Relaxed crystal structures

ZnS (P63mc), relaxed in r2SCAN+rVV10:
{"group": "P6_3mc", "cell": {"a": 3.796, "c": 49.615}, "sites": [["Zn", "2a", 0, 0, 0], ["Zn", "2a", 0, 0, 0.1252], ["Zn", "2a", 0, 0, 0.3126], ["Zn", "2b", "1/3", "2/3", 0.0626], ["Zn", "2b", "1/3", "2/3", 0.2501], ["Zn", "2b", "1/3", "2/3", 0.4375], ["Zn", "2b", "1/3", "2/3", 0.6876], ["Zn", "2b", "1/3", "2/3", 0.875], ["S", "2a", 0, 0, 0.0469], ["S", "2a", 0, 0, 0.172], ["S", "2a", 0, 0, 0.3594], ["S", "2b", "1/3", "2/3", 0.1095], ["S", "2b", "1/3", "2/3", 0.297], ["S", "2b", "1/3", "2/3", 0.4844], ["S", "2b", "1/3", "2/3", 0.7345], ["S", "2b", "1/3", "2/3", 0.9219]]}

CdS (P63mc), relaxed in r2SCAN+rVV10:
{"group": "P6_3mc", "cell": {"a": 4.137, "c": 54.018}, "sites": [["Cd", "2a", 0, 0, 0], ["Cd", "2a", 0, 0, 0.125], ["Cd", "2a", 0, 0, 0.3125], ["Cd", "2b", "1/3", "2/3", 0.0625], ["Cd", "2b", "1/3", "2/3", 0.25], ["Cd", "2b", "1/3", "2/3", 0.4375], ["Cd", "2b", "1/3", "2/3", 0.6875], ["Cd", "2b", "1/3", "2/3", 0.875], ["S", "2a", 0, 0, 0.0469], ["S", "2a", 0, 0, 0.1719], ["S", "2a", 0, 0, 0.3594], ["S", "2b", "1/3", "2/3", 0.1094], ["S", "2b", "1/3", "2/3", 0.2969], ["S", "2b", "1/3", "2/3", 0.4844], ["S", "2b", "1/3", "2/3", 0.7344], ["S", "2b", "1/3", "2/3", 0.9219]]}

ZnSe (P63mc), relaxed in r2SCAN+rVV10:
{"group": "P6_3mc", "cell": {"a": 3.988, "c": 52.122}, "sites": [["Zn", "2a", 0, 0, 0], ["Zn", "2a", 0, 0, 0.1252], ["Zn", "2a", 0, 0, 0.3126], ["Zn", "2b", "1/3", "2/3", 0.0626], ["Zn", "2b", "1/3", "2/3", 0.2501], ["Zn", "2b", "1/3", "2/3", 0.4375], ["Zn", "2b", "1/3", "2/3", 0.6877], ["Zn", "2b", "1/3", "2/3", 0.875], ["Se", "2a", 0, 0, 0.0468], ["Se", "2a", 0, 0, 0.172], ["Se", "2a", 0, 0, 0.3594], ["Se", "2b", "1/3", "2/3", 0.1095], ["Se", "2b", "1/3", "2/3", 0.297], ["Se", "2b", "1/3", "2/3", 0.4844], ["Se", "2b", "1/3", "2/3", 0.7345], ["Se", "2b", "1/3", "2/3", 0.9219]]}

ZnTe (P63mc), relaxed in r2SCAN+rVV10:
{"group": "P6_3mc", "cell": {"a": 4.298, "c": 56.21}, "sites": [["Zn", "2a", 0, 0, 0], ["Zn", "2a", 0, 0, 0.1253], ["Zn", "2a", 0, 0, 0.3126], ["Zn", "2b", "1/3", "2/3", 0.0626], ["Zn", "2b", "1/3", "2/3", 0.2502], ["Zn", "2b", "1/3", "2/3", 0.4375], ["Zn", "2b", "1/3", "2/3", 0.6877], ["Zn", "2b", "1/3", "2/3", 0.8751], ["Te", "2a", 0, 0, 0.0468], ["Te", "2a", 0, 0, 0.1721], ["Te", "2a", 0, 0, 0.3594], ["Te", "2b", "1/3", "2/3", 0.1096], ["Te", "2b", "1/3", "2/3", 0.297], ["Te", "2b", "1/3", "2/3", 0.4844], ["Te", "2b", "1/3", "2/3", 0.7345], ["Te", "2b", "1/3", "2/3", 0.9219]]}

CdSe (P63mc), relaxed in r2SCAN+rVV10:
{"group": "P6_3mc", "cell": {"a": 4.314, "c": 56.347}, "sites": [["Cd", "2a", 0, 0, 0], ["Cd", "2a", 0, 0, 0.125], ["Cd", "2a", 0, 0, 0.3125], ["Cd", "2b", "1/3", "2/3", 0.0626], ["Cd", "2b", "1/3", "2/3", 0.25], ["Cd", "2b", "1/3", "2/3", 0.4375], ["Cd", "2b", "1/3", "2/3", 0.6875], ["Cd", "2b", "1/3", "2/3", 0.875], ["Se", "2a", 0, 0, 0.0469], ["Se", "2a", 0, 0, 0.1719], ["Se", "2a", 0, 0, 0.3594], ["Se", "2b", "1/3", "2/3", 0.1095], ["Se", "2b", "1/3", "2/3", 0.2969], ["Se", "2b", "1/3", "2/3", 0.4844], ["Se", "2b", "1/3", "2/3", 0.7344], ["Se", "2b", "1/3", "2/3", 0.9219]]}

CdS (P63mc), relaxed in r2SCAN:
{"group": "P6_3mc", "cell": {"a": 4.158, "c": 54.274}, "sites": [["Cd", "2a", 0, 0, 0], ["Cd", "2a", 0, 0, 0.125], ["Cd", "2a", 0, 0, 0.3125], ["Cd", "2b", "1/3", "2/3", 0.0625], ["Cd", "2b", "1/3", "2/3", 0.25], ["Cd", "2b", "1/3", "2/3", 0.4375], ["Cd", "2b", "1/3", "2/3", 0.6875], ["Cd", "2b", "1/3", "2/3", 0.875], ["S", "2a", 0, 0, 0.0469], ["S", "2a", 0, 0, 0.1719], ["S", "2a", 0, 0, 0.3594], ["S", "2b", "1/3", "2/3", 0.1094], ["S", "2b", "1/3", "2/3", 0.2969], ["S", "2b", "1/3", "2/3", 0.4844], ["S", "2b", "1/3", "2/3", 0.7344], ["S", "2b", "1/3", "2/3", 0.9219]]}

ZnS (P63mc), relaxed in r2SCAN:
{"group": "P6_3mc", "cell": {"a": 3.811, "c": 49.805}, "sites": [["Zn", "2a", 0, 0, 0], ["Zn", "2a", 0, 0, 0.1252], ["Zn", "2a", 0, 0, 0.3126], ["Zn", "2b", "1/3", "2/3", 0.0626], ["Zn", "2b", "1/3", "2/3", 0.2501], ["Zn", "2b", "1/3", "2/3", 0.4375], ["Zn", "2b", "1/3", "2/3", 0.6876], ["Zn", "2b", "1/3", "2/3", 0.875], ["S", "2a", 0, 0, 0.0469], ["S", "2a", 0, 0, 0.172], ["S", "2a", 0, 0, 0.3594], ["S", "2b", "1/3", "2/3", 0.1095], ["S", "2b", "1/3", "2/3", 0.2969], ["S", "2b", "1/3", "2/3", 0.4844], ["S", "2b", "1/3", "2/3", 0.7345], ["S", "2b", "1/3", "2/3", 0.9219]]}
